Relaxed structures from a DFT study of cyclo[CH2CH2CHCHCH] adsorbed on Si-terminated Mo5Si3(110)

They can include metastable forms and reference structures, such as a clean host or a free molecule. Learned potentials proposed many of the starting structures, and made any amorphous part.

A slab (C5H7Mo30Si24), relaxed in rev-vdW-DF2 with the first 21 atoms held:
66
Lattice="10.0396 0 0 -0.743 10.012 0 0 0 25" pbc="T T F"
Si 9.141 0.834 6
Si 7.344 2.503 6
Si 5.547 4.172 6
Si 3.75 5.84 6
Si 1.953 7.509 6
Si 0.156 9.178 6
Mo 6.842 0.161 7.01
Mo 1.4 1.508 7.01
Mo 3.248 3.498 7.01
Mo 7.846 4.845 7.01
Mo -0.346 6.835 7.01
Mo 4.251 8.183 7.01
Si 4.121 0.834 7.129
Si 0.527 4.172 7.129
Si 6.973 7.509 7.129
Mo 8.93 2.409 8.058
Mo 5.758 2.597 8.058
Mo 5.335 5.746 8.058
Mo 2.164 5.935 8.058
Mo 1.741 9.083 8.058
Mo 8.61 9.272 8.058
Mo 4.998 0.003 9.411
Si 0.789 0.818 9.379
Si 7.466 0.83 9.37
Mo 3.242 1.656 9.415
Mo 1.406 3.352 9.436
Si 3.871 4.205 9.385
Si 7.201 4.19 9.381
Mo -0.357 4.989 9.44
Mo 7.854 6.694 9.423
Si 0.307 7.506 9.39
Si 3.61 7.495 9.396
Mo 6.078 8.319 9.418
Mo 8.952 2.429 10.731
Mo 5.75 2.563 10.709
Mo 8.576 9.255 10.719
Mo 5.35 5.777 10.799
Mo 2.142 5.915 10.829
Mo 1.762 9.101 10.788
Mo 6.847 0.163 11.722
Mo 1.397 1.51 11.734
Mo 3.231 3.394 11.695
Mo 7.851 4.842 11.736
Mo -0.44 6.805 11.717
Si 4.126 0.818 11.793
Si 6.948 7.517 11.817
Mo 4.262 8.213 11.791
Si 0.531 4.167 11.858
Si 5.531 4.079 12.736
Si 0.075 9.158 12.746
Si 9.128 0.835 12.76
Si 7.343 2.488 12.759
Si 3.736 5.692 12.807
Si 1.803 7.506 12.813
C 4.019 8.394 14.085
H 3.823 9.459 14.267
C 2.782 7.543 14.449
H 6.139 7.858 14.504
C 3.427 6.158 14.635
C 5.154 7.858 14.994
H 2.766 5.405 15.091
H 5.501 5.676 15.231
H 2.231 7.887 15.345
C 4.721 6.432 15.422
H 5.251 8.508 15.881
H 4.503 6.398 16.503

A slab (C5H7Mo30Si24), relaxed in rev-vdW-DF2 with the first 21 atoms held:
66
Lattice="10.0396 0 0 -0.743 10.012 0 0 0 25" pbc="T T F"
Si 9.141 0.834 6
Si 7.344 2.503 6
Si 5.547 4.172 6
Si 3.75 5.84 6
Si 1.953 7.509 6
Si 0.156 9.178 6
Mo 6.842 0.161 7.01
Mo 1.4 1.508 7.01
Mo 3.248 3.498 7.01
Mo 7.846 4.845 7.01
Mo -0.346 6.835 7.01
Mo 4.251 8.183 7.01
Si 4.121 0.834 7.129
Si 0.527 4.172 7.129
Si 6.973 7.509 7.129
Mo 8.93 2.409 8.058
Mo 5.758 2.597 8.058
Mo 5.335 5.746 8.058
Mo 2.164 5.935 8.058
Mo 1.741 9.083 8.058
Mo 8.61 9.272 8.058
Mo 5.005 0.017 9.44
Si 0.777 0.8 9.386
Si 7.487 0.816 9.381
Mo 3.243 1.653 9.436
Mo 1.406 3.35 9.415
Si 3.859 4.188 9.379
Si 7.221 4.176 9.37
Mo -0.35 5.003 9.41
Mo 7.866 6.699 9.418
Si 0.295 7.523 9.396
Si 3.598 7.512 9.39
Mo 6.091 8.324 9.423
Mo 8.938 2.443 10.709
Mo 5.736 2.577 10.73
Mo 5.368 5.763 10.72
Mo 2.143 5.917 10.788
Mo 1.763 9.102 10.831
Mo 8.595 9.24 10.799
Mo 6.836 0.163 11.736
Mo 1.418 1.611 11.695
Mo 3.251 3.496 11.733
Mo 7.841 4.842 11.722
Mo 4.346 8.213 11.717
Si 0.522 4.186 11.791
Mo -0.358 6.801 11.791
Si 6.997 7.501 11.818
Si 4.117 0.839 11.858
Si 9.157 0.927 12.734
Si 3.83 5.86 12.746
Si 7.344 2.517 12.759
Si 5.559 4.17 12.76
Si 2.102 7.512 12.814
Si 0.167 9.324 12.807
C -0.11 6.608 14.082
H 0.098 5.544 14.258
C 1.119 7.469 14.449
H 7.804 7.097 14.522
C 0.463 8.848 14.635
C 8.795 7.127 14.999
H 1.116 9.603 15.101
H 8.412 9.306 15.194
H 1.671 7.127 15.345
C 9.202 8.566 15.409
H 8.728 6.484 15.895
H -0.638 8.623 16.491

A slab (C5H7Mo30Si24), relaxed in rev-vdW-DF2 with the first 21 atoms held:
66
Lattice="10.0396 0 0 -0.743 10.012 0 0 0 25" pbc="T T F"
Si 9.141 0.834 6
Si 7.344 2.503 6
Si 5.547 4.172 6
Si 3.75 5.84 6
Si 1.953 7.509 6
Si 0.156 9.178 6
Mo 6.842 0.161 7.01
Mo 1.4 1.508 7.01
Mo 3.248 3.498 7.01
Mo 7.846 4.845 7.01
Mo -0.346 6.835 7.01
Mo 4.251 8.183 7.01
Si 4.121 0.834 7.129
Si 0.527 4.172 7.129
Si 6.973 7.509 7.129
Mo 8.93 2.409 8.058
Mo 5.758 2.597 8.058
Mo 5.335 5.746 8.058
Mo 2.164 5.935 8.058
Mo 1.741 9.083 8.058
Mo 8.61 9.272 8.058
Si 0.769 0.825 9.377
Si 7.456 0.819 9.396
Mo 3.242 1.653 9.413
Mo 1.416 3.352 9.419
Si 3.888 4.177 9.379
Si 7.222 4.17 9.366
Mo -0.348 4.985 9.418
Mo 7.865 6.684 9.428
Si 0.285 7.498 9.365
Si 3.634 7.505 9.357
Mo 5.016 0.005 9.453
Mo 6.104 8.311 9.57
Mo 8.941 2.404 10.699
Mo 5.778 2.59 10.737
Mo 5.378 5.813 10.743
Mo 2.178 5.93 10.711
Mo 1.75 9.069 10.709
Mo 8.533 9.239 10.75
Mo 1.421 1.52 11.71
Mo 3.251 3.493 11.712
Mo 7.883 4.83 11.703
Mo -0.322 6.813 11.707
Si 4.074 0.881 11.79
Si 0.542 4.168 11.828
Mo 4.141 8.234 11.793
Mo 6.799 0.261 11.934
Si 7.141 7.374 12.034
Si 9.194 0.868 12.735
Si 5.55 4.201 12.737
Si 0.158 9.186 12.702
Si 7.391 2.582 12.788
Si 3.741 5.818 12.756
Si 1.904 7.466 12.801
C 5.385 8.823 13.569
H 4.28 8.47 13.701
C 6.48 7.814 13.844
H 6.06 6.856 14.202
C 6.389 0.029 14.263
H 5.573 0.72 14.492
H 8.416 8.662 14.451
C 7.413 8.475 14.876
C 6.738 9.809 15.287
H 8.2 0.628 15.375
H 7.576 7.814 15.74
H 6.252 9.709 16.275

A slab (C5H7Mo30Si24), relaxed in rev-vdW-DF2 with the first 21 atoms held:
66
Lattice="10.0396 0 0 -0.743 10.012 0 0 0 25" pbc="T T F"
Si 9.141 0.834 6
Si 7.344 2.503 6
Si 5.547 4.172 6
Si 3.75 5.84 6
Si 1.953 7.509 6
Si 0.156 9.178 6
Mo 6.842 0.161 7.01
Mo 1.4 1.508 7.01
Mo 3.248 3.498 7.01
Mo 7.846 4.845 7.01
Mo -0.346 6.835 7.01
Mo 4.251 8.183 7.01
Si 4.121 0.834 7.129
Si 0.527 4.172 7.129
Si 6.973 7.509 7.129
Mo 8.93 2.409 8.058
Mo 5.758 2.597 8.058
Mo 5.335 5.746 8.058
Mo 2.164 5.935 8.058
Mo 1.741 9.083 8.058
Mo 8.61 9.272 8.058
Mo 5.002 0.017 9.427
Si 0.762 0.849 9.381
Si 7.473 0.86 9.383
Mo 3.241 1.647 9.438
Mo 1.408 3.357 9.438
Si 7.214 4.145 9.383
Si 3.886 4.155 9.38
Mo -0.351 4.99 9.424
Mo 7.848 6.682 9.423
Si 0.278 7.506 9.377
Si 3.625 7.514 9.379
Mo 6.098 8.336 9.426
Mo 5.336 5.782 10.701
Mo 2.149 5.921 10.731
Mo 1.758 9.1 10.724
Mo 8.602 9.242 10.712
Mo 8.949 2.433 10.789
Mo 5.739 2.561 10.802
Mo 6.838 0.103 11.712
Mo 1.423 1.516 11.734
Mo 3.225 3.495 11.731
Mo 7.857 4.893 11.713
Mo -0.354 6.82 11.734
Mo 4.257 8.194 11.74
Si 0.518 4.18 11.847
Si 6.972 7.506 11.843
Si 4.131 0.826 11.854
Si 9.138 0.759 12.732
Si 5.559 4.255 12.704
Si 0.164 9.172 12.747
Si 7.357 2.5 12.847
Si 3.738 5.84 12.757
Si 1.952 7.513 12.757
H 7.775 5.51 14.698
C 7.291 2.554 14.815
H 9.266 3.6 14.793
H 7.401 1.51 15.141
H 5.044 2.649 15.2
C 6.001 3.173 15.243
C 8.359 3.509 15.411
C 7.619 4.853 15.585
C 6.178 4.448 15.664
H 5.376 5.119 15.976
H 8.665 3.121 16.396
H 7.961 5.432 16.456
